Relaxed surfaces of LaTiO3 (Pnma)

Miller indices refer to the conventional cell with roughly a = 5.6 Å, b = 7.9 Å, c = 5.6 Å. A slab's termination, or an adsorbate's site, needn't be the most stable one. Unless it was free, the lattice is the bulk crystal's, which may come from another functional.

A (100) slab with N added as an adsorbate (8 La, 1 N, 24 O and 8 Ti atoms, net moment 0.7 μB), relaxed in RPBE with the first 28 atoms held:
41
Lattice="5.6238 0 0 0 8.0323 0 0 0 26.5886" pbc="T T F"
O 4.609 4.129 6.824
O 4.609 7.92 6.824
La 0.155 2.008 7.413
O 3.007 2.008 7.768
Ti 3.019 4.049 7.762
La 0.132 6.024 7.842
O 2.518 6.024 7.777
Ti 3.019 7.999 7.763
O 1.076 0.362 8.982
O 1.076 3.654 8.981
O 3.855 4.198 9.548
O 3.855 7.85 9.548
La 2.694 2.008 10.324
O 0.313 6.024 10.406
Ti 5.564 0.014 10.608
Ti 5.564 4.003 10.608
O 5.18 2.008 10.796
La 2.771 6.024 10.835
O 1.61 0.282 11.803
O 1.61 3.734 11.803
O 4.422 4.298 12.286
O 4.422 7.751 12.286
La 5.583 2.008 13.254
O 2.368 6.024 13.293
Ti 2.752 4.03 13.48
Ti 2.752 8.019 13.48
O 3.125 2.008 13.682
La 5.506 6.024 13.765
O 1.032 0.188 14.509
O 1.098 3.805 14.458
O 3.888 4.401 15.012
O 3.875 7.65 15.078
Ti 0.198 0.089 16.174
O 5.216 1.928 16.182
O 0.212 6.124 16.217
La 2.801 2.262 16.468
Ti 5.434 4.045 16.511
La 2.747 5.851 16.86
O 1.67 0.207 17.236
O 1.501 3.925 17.309
N 4.152 4.175 17.695

A (100) slab (8 La, 24 O and 8 Ti atoms), relaxed in RPBE with the first 28 atoms held:
40
Lattice="5.6238 0 0 0 8.0323 0 0 0 26.5886" pbc="T T F"
O 4.609 4.129 6.824
O 4.609 7.92 6.824
La 0.155 2.008 7.413
O 3.007 2.008 7.768
Ti 3.019 4.049 7.762
La 0.132 6.024 7.842
O 2.518 6.024 7.777
Ti 3.019 7.999 7.763
O 1.076 0.362 8.982
O 1.076 3.654 8.981
O 3.855 4.198 9.548
O 3.855 7.85 9.548
La 2.694 2.008 10.324
O 0.313 6.024 10.406
Ti 5.564 0.014 10.608
Ti 5.564 4.003 10.608
O 5.18 2.008 10.796
La 2.771 6.024 10.835
O 1.61 0.282 11.803
O 1.61 3.734 11.803
O 4.422 4.298 12.286
O 4.422 7.751 12.286
La 5.583 2.008 13.254
O 2.368 6.024 13.293
Ti 2.752 4.03 13.48
Ti 2.752 8.019 13.48
O 3.125 2.008 13.682
La 5.506 6.024 13.765
O 1.035 0.176 14.542
O 1.049 3.837 14.542
O 3.891 4.377 15.108
O 3.88 7.673 15.106
La 2.955 2.018 16.241
Ti 0.216 0.041 16.328
O 5.34 2.009 16.31
Ti 0.216 3.993 16.327
O 0.183 6.029 16.329
La 2.981 6.032 16.682
O 1.804 0.117 17.262
O 1.806 3.915 17.264
